Relaxed structures from a DFT study of these cases:
- tetrakis(dimethylamido)titanium adsorbed on amorphous TiO2 with 4.1 OH per nm²
- the reaction O-H* + Ti(NMe2)4 → O-Ti(NMe2)3* + HNMe2 (Ti(NMe2)4 = tetrakis(dimethylamido)titanium) on amorphous TiO2 with 4.1 OH per nm²
- the reaction Ti(NMe2)4 → Ti(NMe2)3* + NMe2* (Ti(NMe2)4 = tetrakis(dimethylamido)titanium) on amorphous TiO2 with 4.1 OH per nm²

They can include metastable forms and reference structures, such as a clean host or a free molecule. Learned potentials proposed many of the starting structures, and made any amorphous part.

A slab (C6H23N3O75Ti37), relaxed in r2SCAN+rVV10 with the first 47 atoms held:
144
Lattice="13 0 0 -6.5 11.2583 0 0 0 32.5" pbc="T T F"
O 7.145 3.862 6
O -3.152 5.491 6.403
O 4.19 3.112 6.476
O 3.922 0.177 6.751
Ti 8.773 4.061 6.781
O -2.293 8.465 6.923
O 9.6 2.466 7.042
Ti 5.65 3.967 7.07
Ti -2.344 6.75 7.476
Ti 3.905 1.723 7.724
O 5.365 5.664 7.66
Ti -2.189 10.043 7.885
O -0.652 6.258 7.987
Ti 9.406 1.253 8.396
O 8.118 4.448 8.43
O 4.618 8.38 8.356
O 4.009 11.092 8.418
O 5.609 2.754 8.466
O 7.615 0.843 8.588
O 2.293 1.978 8.579
O -0.467 9.516 8.633
O -3.709 9.711 8.83
Ti 5.281 6.845 9.042
O 4.681 0.531 9.054
O -3.212 6.684 9.059
O 7.301 7.459 9.077
O 1.489 4.777 9.332
O 6.505 10.214 9.358
Ti 4.756 9.804 9.48
Ti 6.247 1.338 9.596
Ti 8.244 5.801 9.605
Ti 0.102 5.889 9.558
Ti -5.104 9.102 9.731
O 9.808 2.031 9.946
O 3.756 6.204 9.909
Ti 1.299 1.832 10.098
Ti 0.307 9.35 10.187
O 2.165 9.78 10.227
O -0.526 1.768 10.281
O 6.402 5.481 10.282
O 0.693 7.411 10.531
Ti 2.87 4.807 10.566
O -1.097 5.112 10.661
O 4.293 3.589 10.766
O 5.373 8.192 10.752
O -0.17 11.157 10.923
O 1.778 0.325 10.963
O 6.776 2.572 11.085
Ti 10.986 1.422 11.193
O 8.89 5.029 11.153
O 1.812 3.081 11.338
O -1.376 8.981 11.283
O 4.395 10.722 11.275
Ti 5.805 4.259 11.447
O -4.407 8.759 11.427
Ti -2.462 4.949 11.825
Ti 2.667 10.123 11.95
O 10.689 3.056 12.139
O 1.955 5.513 12.098
O 8.78 0.715 12.152
Ti 1.503 7.298 12.309
Ti -2.844 8.583 12.309
O 4.679 5.59 12.371
Ti 5.07 7.503 12.357
O 3.125 8.119 12.362
O 0.95 9.33 12.425
O -2.469 6.768 12.497
Ti 2.168 0.101 12.729
Ti 7.448 1.81 12.676
Ti -0.737 10.362 12.684
O -2.698 10.589 12.753
O 6.797 7.003 12.982
O 11.911 1.201 13.082
Ti 1.872 3.409 13.203
O 6.308 3.901 13.332
O 5.45 9.001 13.446
O 6.274 0.714 13.49
O 2.185 1.665 13.585
O -5.591 10.371 13.603
O -2.247 4.752 13.782
Ti -1.47 3.018 13.868
O 0.251 3.684 13.919
O 0.523 6.868 13.894
Ti 5.419 10.823 13.9
H 0.286 5.93 13.983
O -3.801 8.214 14.024
Ti 7.314 8.396 13.979
O -1.099 9.123 13.996
O 3.487 10.517 14.012
O 8.358 2.588 14.135
O 3.214 4.078 14.246
Ti 4.767 4.959 14.202
Ti -3.012 6.444 14.376
O 4.415 6.713 14.674
H 7.091 0.363 15.045
O 8.441 5.62 14.986
Ti 7.453 4.143 15.053
O 10.791 2.437 15.383
Ti -0.324 8.186 15.419
O 1.415 8.929 15.373
O -1.804 6.914 15.509
O 7.863 0.358 15.642
Ti 2.722 10.087 15.629
O 5.838 4.625 15.705
O 6.754 8.195 15.69
O 5.791 11.139 15.651
Ti 9.064 1.895 15.803
H 0.495 4.792 16.09
Ti 5.052 7.616 16.135
H 6.285 10.437 16.102
H 2.363 6.328 16.352
O 8.19 3.23 16.549
O 3.999 9.029 16.454
O 9.85 0.385 16.837
H 10.823 0.37 16.837
H -1.086 5.187 16.793
C -0.012 5.267 16.938
O -0.889 9.061 16.917
N 0.407 6.667 17.067
C 1.859 6.685 17.261
H 5.417 5.682 17.444
H 2.222 7.685 17.477
H -3.633 7.862 17.504
O 5.086 6.579 17.613
H 9.153 6.113 17.69
H 0.271 4.699 17.834
H 2.153 6.027 18.087
C -3.578 7.039 18.218
Ti -0.698 7.87 18.263
H 1.226 9.874 18.26
N -2.249 6.946 18.784
H 8.669 7.208 18.999
H -2.37 4.889 19.217
C 1.372 9.556 19.296
H 2.406 9.203 19.409
C -2.076 5.835 19.693
N 0.411 8.524 19.654
H 1.247 10.445 19.927
H -1.026 5.735 19.993
H -2.672 5.955 20.607
C 0.485 8.171 21.053
H -0.269 7.426 21.307
H 1.473 7.765 21.31
H 0.315 9.05 21.69

A slab (C8H30N4O75Ti37), relaxed in r2SCAN+rVV10 with the first 47 atoms held:
154
Lattice="13 0 0 -6.5 11.2583 0 0 0 32.5" pbc="T T F"
O 7.145 3.862 6
O -3.152 5.491 6.403
O 4.19 3.112 6.476
O 3.922 0.177 6.751
Ti 8.773 4.061 6.781
O -2.293 8.465 6.923
O 9.6 2.466 7.042
Ti 5.65 3.967 7.07
Ti -2.344 6.75 7.476
Ti 3.905 1.723 7.724
O 5.365 5.664 7.66
Ti -2.189 10.043 7.885
O -0.652 6.258 7.987
Ti 9.406 1.253 8.396
O 8.118 4.448 8.43
O 4.618 8.38 8.356
O 4.009 11.092 8.418
O 5.609 2.754 8.466
O 7.615 0.843 8.588
O 2.293 1.978 8.579
O -0.467 9.516 8.633
O -3.709 9.711 8.83
Ti 5.281 6.845 9.042
O 4.681 0.531 9.054
O -3.212 6.684 9.059
O 7.301 7.459 9.077
O 1.489 4.777 9.332
O 6.505 10.214 9.358
Ti 4.756 9.804 9.48
Ti 6.247 1.338 9.596
Ti 8.244 5.801 9.605
Ti 0.102 5.889 9.558
Ti -5.104 9.102 9.731
O 9.808 2.031 9.946
O 3.756 6.204 9.909
Ti 1.299 1.832 10.098
Ti 0.307 9.35 10.187
O 2.165 9.78 10.227
O -0.526 1.768 10.281
O 6.402 5.481 10.282
O 0.693 7.411 10.531
Ti 2.87 4.807 10.566
O -1.097 5.112 10.661
O 4.293 3.589 10.766
O 5.373 8.192 10.752
O -0.17 11.157 10.923
O 1.778 0.325 10.963
O 6.767 2.565 11.098
O 8.886 5.011 11.146
Ti 10.986 1.423 11.192
O -1.403 8.988 11.246
O 1.807 3.083 11.339
O 4.396 10.72 11.279
Ti 5.805 4.257 11.446
O -4.398 8.798 11.44
Ti -2.469 4.948 11.821
Ti 2.669 10.12 11.943
O 8.778 0.71 12.149
O 10.704 3.053 12.136
O 1.953 5.513 12.1
Ti 1.503 7.3 12.298
Ti -2.817 8.588 12.336
O 4.671 5.587 12.369
Ti 5.064 7.499 12.353
O 3.125 8.115 12.352
O 0.952 9.311 12.416
O -2.506 6.759 12.499
Ti 2.143 0.079 12.722
Ti 7.431 1.777 12.679
Ti -0.739 10.316 12.697
O -2.714 10.628 12.764
O 6.784 6.998 12.992
O 11.912 1.197 13.096
Ti 1.849 3.4 13.205
O 6.291 3.902 13.339
O 6.284 0.672 13.526
O 5.427 8.995 13.452
O 2.119 1.653 13.582
O -5.608 10.355 13.634
O -2.283 4.74 13.779
Ti -1.472 3.022 13.872
O 0.238 3.72 13.942
O 0.499 6.843 13.878
O -1.19 9.029 13.866
Ti 5.411 10.816 13.91
H 0.329 5.889 13.975
Ti 7.294 8.385 14
O 3.471 10.525 14.018
O 8.339 2.58 14.133
O -3.828 8.201 14.062
O 3.219 4.027 14.236
Ti 4.749 4.945 14.196
Ti -3.037 6.433 14.383
O 4.368 6.693 14.67
H 7.097 0.382 15.017
O 8.416 5.614 14.999
Ti 7.431 4.136 15.054
O 1.332 9.01 15.317
O 10.787 2.438 15.386
O -1.807 6.852 15.521
Ti -0.246 7.994 15.469
H -1.655 9.867 15.602
Ti 2.686 10.104 15.619
O 7.837 0.382 15.66
H 2.997 0.853 15.734
O 5.81 4.608 15.71
O 6.698 8.192 15.708
O 5.763 11.103 15.676
Ti 9.056 1.902 15.8
Ti 4.989 7.601 16.127
H 6.207 10.356 16.11
O 3.918 8.996 16.448
O -1.236 9.494 16.397
H -3.984 10.528 16.384
C 2.679 0.326 16.643
O 8.163 3.221 16.551
H -0.642 5.22 16.572
O 9.83 0.386 16.839
H 10.803 0.363 16.837
H 1.705 0.737 16.94
N 0.405 7.001 16.972
H 4.297 2.399 17.178
H 1.006 5.005 17.204
C 0.094 5.615 17.267
H 5.355 5.661 17.413
O 5.001 6.546 17.598
N 3.666 0.457 17.704
H 1.531 8.577 17.799
H 2.313 6.989 17.894
C 1.351 7.514 17.944
H 6.694 0.278 17.99
H -3.279 6.805 18.039
C 3.949 1.83 18.052
H 7.7 8.252 18.119
Ti -2.049 10.056 18.086
H -0.299 5.507 18.288
H 3.05 2.331 18.434
H -1.727 7.489 18.519
N -3.347 8.828 18.661
H -5.131 9.909 18.749
H 4.717 1.874 18.823
C -2.799 7.486 18.754
C -4.777 8.882 18.851
H 0.953 7.377 18.959
H 1.34 10.632 18.984
C 0.365 11.139 18.996
N -0.701 10.233 19.387
H 6.942 0.733 19.685
H -2.922 7.073 19.765
H 7.947 8.527 19.853
H 0.453 9.087 20.726
C -0.499 9.634 20.683
H -1.309 8.94 20.909
H -0.473 10.398 21.472

A slab (C8H30N4O75Ti37), relaxed in r2SCAN+rVV10 with the first 47 atoms held:
154
Lattice="13 0 0 -6.5 11.2583 0 0 0 32.5" pbc="T T F"
O 7.145 3.862 6
O -3.152 5.491 6.403
O 4.19 3.112 6.476
O 3.922 0.177 6.751
Ti 8.773 4.061 6.781
O -2.293 8.465 6.923
O 9.6 2.466 7.042
Ti 5.65 3.967 7.07
Ti -2.344 6.75 7.476
Ti 3.905 1.723 7.724
O 5.365 5.664 7.66
Ti -2.189 10.043 7.885
O -0.652 6.258 7.987
Ti 9.406 1.253 8.396
O 8.118 4.448 8.43
O 4.618 8.38 8.356
O 4.009 11.092 8.418
O 5.609 2.754 8.466
O 7.615 0.843 8.588
O 2.293 1.978 8.579
O -0.467 9.516 8.633
O -3.709 9.711 8.83
Ti 5.281 6.845 9.042
O 4.681 0.531 9.054
O -3.212 6.684 9.059
O 7.301 7.459 9.077
O 1.489 4.777 9.332
O 6.505 10.214 9.358
Ti 4.756 9.804 9.48
Ti 6.247 1.338 9.596
Ti 8.244 5.801 9.605
Ti 0.102 5.889 9.558
Ti -5.104 9.102 9.731
O 9.808 2.031 9.946
O 3.756 6.204 9.909
Ti 1.299 1.832 10.098
Ti 0.307 9.35 10.187
O 2.165 9.78 10.227
O -0.526 1.768 10.281
O 6.402 5.481 10.282
O 0.693 7.411 10.531
Ti 2.87 4.807 10.566
O -1.097 5.112 10.661
O 4.293 3.589 10.766
O 5.373 8.192 10.752
O -0.17 11.157 10.923
O 1.778 0.325 10.963
O 6.773 2.574 11.081
Ti 10.987 1.432 11.199
O 8.911 5.05 11.158
O 1.813 3.077 11.342
O -1.382 8.977 11.276
O 4.398 10.729 11.271
Ti 5.8 4.262 11.449
O -4.412 8.753 11.423
Ti -2.446 4.964 11.846
Ti 2.675 10.114 11.943
O 8.783 0.702 12.147
O 1.951 5.517 12.094
O 10.688 3.068 12.162
Ti 1.495 7.293 12.301
Ti -2.849 8.573 12.305
O 4.657 5.588 12.366
Ti 5.052 7.501 12.351
O 3.121 8.118 12.355
O 0.95 9.322 12.414
O -2.447 6.77 12.528
Ti 2.161 0.076 12.727
Ti 7.437 1.781 12.657
Ti -0.74 10.33 12.694
O -2.709 10.566 12.767
O 6.766 6.969 12.989
O 11.925 1.201 13.084
Ti 1.881 3.374 13.213
O 6.29 3.9 13.33
O 5.45 8.991 13.442
O 6.271 0.689 13.496
O 2.196 1.633 13.595
O -5.59 10.346 13.615
O -2.172 4.787 13.821
Ti -1.462 3.023 13.884
O 0.271 3.651 13.942
O 0.463 6.847 13.858
Ti 5.45 10.825 13.901
H 0.274 5.9 13.968
O -3.831 8.185 14.001
Ti 7.285 8.356 13.989
O -1.097 9.095 13.988
O 3.518 10.528 14.012
O 8.346 2.574 14.102
O 3.222 4.049 14.246
Ti 4.75 4.969 14.199
Ti -3 6.463 14.419
O 4.353 6.707 14.682
O 8.464 5.594 14.945
H 7.13 0.329 14.959
Ti 7.438 4.137 15.019
O 1.505 8.887 15.253
O 10.767 2.44 15.381
Ti -0.189 8.177 15.415
O 7.867 0.315 15.603
O -1.909 7.077 15.631
Ti 2.773 10.079 15.62
O 5.847 4.666 15.69
O 6.726 8.113 15.692
O 5.79 11.146 15.656
Ti 9.041 1.872 15.773
H -3.111 9.607 15.757
H 1.145 5.217 16.031
H 6.254 10.449 16.145
H -0.629 5.101 16.166
Ti 5.025 7.566 16.157
O 8.129 3.183 16.511
O 4.02 9.019 16.462
H -4.658 9.968 16.51
C 0.277 5.442 16.667
C -3.58 9.863 16.707
H -1.256 10.092 16.695
O 9.836 0.386 16.83
O -0.759 9.28 16.831
H 10.807 0.399 16.865
N 0.206 6.87 16.963
H -3.238 10.867 17.025
H 2.301 6.944 17.28
H 5.38 5.655 17.53
H 0.401 4.855 17.583
O 5.023 6.548 17.646
N -3.336 8.864 17.713
C 1.367 7.229 17.778
Ti -1.855 7.604 17.84
H 8.339 5.029 17.856
H 8.202 6.799 17.857
H 10.654 4.043 17.977
H 1.392 8.299 17.974
N -2.885 6.066 18.313
C 8.669 5.948 18.35
C -2.252 4.833 18.737
H 1.33 6.709 18.744
H -5.152 9.219 18.719
H -1.191 4.987 18.941
C -4.069 9.179 18.922
H -0.083 9.689 19.004
H -3.777 10.157 19.335
H 8.309 5.9 19.39
N -1.181 7.992 19.607
H 10.287 4.453 19.66
H -3.903 8.425 19.69
C -0.339 9.136 19.906
H 0.597 8.828 20.398
H -0.851 9.823 20.595
H -2.23 6.51 20.664
C -1.53 7.323 20.842
H -0.64 6.917 21.347
H -1.997 8.027 21.548
